Relaxed surfaces of BaPbSi2O6 (P21)

Miller indices refer to the conventional cell with roughly a = 4.6 Å, b = 5.6 Å, c = 12.4 Å, beta = 90.3°. A slab's termination, or an adsorbate's site, needn't be the most stable one. Unless it was free, the lattice is the bulk crystal's, which may come from another functional.

A (001) slab (2 Ba, 12 O, 2 Pb and 4 Si atoms), relaxed in r2SCAN+rVV10:
20
Lattice="4.6138 0 0 0 5.5921 0 0 0 25.3932" pbc="T T F"
O 3.411 5.121 7.801
Ba 1.185 1.049 8.032
O 3.396 2.396 8.366
Si 3.681 3.908 8.785
O 0.704 3.905 9.201
O 3.007 4.216 10.304
Si 1.406 4.41 10.602
O 1.136 0.407 10.78
Pb 3.944 1.645 11.436
O 0.943 3.475 11.847
O 4.13 0.679 13.546
Pb 1.129 4.442 13.957
O 3.937 3.203 14.613
Si 3.667 1.614 14.791
O 2.066 1.42 15.089
O 4.369 1.109 16.192
Si 1.392 1.112 16.608
O 1.677 5.192 17.028
Ba 3.889 3.845 17.361
O 1.662 2.325 17.592

A (001) slab (4 Ba, 24 O, 4 Pb and 8 Si atoms), relaxed in r2SCAN+rVV10 with the first 22 atoms held:
40
Lattice="4.6138 0 0 0 5.5921 0 0 0 37.3318" pbc="T T F"
O 1.021 3.354 11.886
O 4.052 0.558 13.507
Pb 1.058 4.306 13.959
O 3.818 3.097 14.468
Si 3.589 1.524 14.732
O 2 1.283 15.056
O 4.311 1.043 16.129
Si 1.303 1.184 16.569
O 1.541 2.512 17.415
O 1.635 5.447 17.38
Ba 3.835 3.987 17.493
Ba 1.697 1.191 19.839
O 3.991 5.308 19.917
O 3.897 2.651 19.951
Si 4.229 3.98 20.762
O 1.221 3.839 21.203
O 3.533 4.079 22.276
Si 1.943 4.32 22.6
O 1.714 0.301 22.864
Pb 4.474 1.51 23.373
O 1.481 3.354 23.825
O 4.511 0.558 25.446
O 3.488 5.044 7.85
Ba 1.246 0.96 8.068
O 3.453 2.314 8.369
Si 3.749 3.815 8.817
O 0.769 3.789 9.244
O 3.074 4.111 10.338
Si 1.474 4.299 10.642
O 1.196 0.293 10.824
Pb 3.963 1.53 11.428
Pb 1.57 4.326 25.904
O 4.336 3.089 26.508
Si 4.058 1.503 26.69
O 2.458 1.315 26.994
O 0.149 0.993 28.088
Si 1.783 1.019 28.515
O 2.079 5.11 28.963
Ba 4.286 3.756 29.264
O 2.044 2.248 29.482
